Relaxed structures: ZrSe2 on GaTe

In the stack, the two sheets are strained by up to about 3% to share a cell.

The stack (Ga24Se26Te24Zr13), relaxed in r2SCAN+rVV10:
87
Lattice="13.8863 0 0 -6.9432 12.0259 0 0 0 25.6985" pbc="T T F"
Te 2.314 0.001 6.978
Te 9.258 0 6.978
Te -1.157 2.004 6.978
Te 5.786 2.005 6.978
Te 2.314 4.009 6.978
Te 9.258 4.008 6.977
Te -1.158 6.013 6.978
Te 5.786 6.013 6.977
Te -4.629 8.018 6.978
Te 2.315 8.017 6.978
Te -1.157 10.022 6.979
Te 5.786 10.022 6.978
Ga 0 0 8.263
Ga 6.944 0.001 8.26
Ga 3.472 2.005 8.262
Ga 10.415 2.005 8.262
Ga 0 4.009 8.262
Ga 6.943 4.009 8.262
Ga -3.473 6.013 8.261
Ga 3.472 6.012 8.261
Ga 0 8.017 8.26
Ga 6.943 8.017 8.262
Ga -3.472 10.022 8.261
Ga 3.472 10.021 8.261
Ga -0.001 0.001 10.686
Ga 6.946 0.004 10.679
Ga 3.472 2.006 10.684
Ga 10.417 2.007 10.685
Ga 0 4.006 10.685
Ga 6.944 4.011 10.683
Ga 3.474 6.008 10.682
Ga 10.41 6.013 10.681
Ga 0 8.015 10.678
Ga 6.941 8.016 10.683
Ga -3.476 10.024 10.681
Ga 3.475 10.02 10.682
Te 2.317 0.007 11.975
Te 5.792 2.008 11.971
Te 12.728 2.003 11.981
Te 2.311 4.008 11.976
Te 9.256 4.009 11.977
Te -1.166 6.013 11.964
Te 5.786 6.011 11.977
Te -4.632 8.023 11.97
Te 2.313 8.009 11.961
Te -1.155 10.026 11.953
Te 5.789 10.018 11.977
Te 2.321 12.021 11.967
Se 8.315 0.482 15.599
Se 4.577 1.4 15.593
Se 0.845 2.327 15.583
Se 10.994 3.254 15.586
Se 7.251 4.178 15.585
Se 3.517 5.106 15.589
Se -0.216 6.029 15.6
Se -3.958 6.947 15.594
Se 6.186 7.88 15.586
Se 2.447 8.812 15.604
Se -1.295 9.725 15.612
Se -5.034 10.648 15.59
Se 5.114 11.584 15.586
Zr 0.311 0.17 17.13
Zr 10.458 1.095 17.133
Zr 6.719 2.02 17.136
Zr 2.98 2.946 17.132
Zr -0.759 3.869 17.131
Zr 9.39 4.795 17.134
Zr 5.652 5.721 17.133
Zr 1.912 6.646 17.137
Zr -1.827 7.569 17.138
Zr 8.321 8.495 17.133
Zr 4.584 9.422 17.135
Zr 0.844 10.346 17.139
Zr -2.895 11.272 17.134
Se 2.443 0.787 18.675
Se 12.594 1.712 18.675
Se 8.856 2.638 18.675
Se 5.116 3.562 18.674
Se 1.381 4.485 18.675
Se -2.359 5.408 18.676
Se 7.786 6.336 18.674
Se 4.051 7.263 18.675
Se 0.311 8.186 18.678
Se -3.432 9.11 18.676
Se 6.718 10.039 18.674
Se 2.982 10.966 18.677
Se -0.761 11.89 18.677
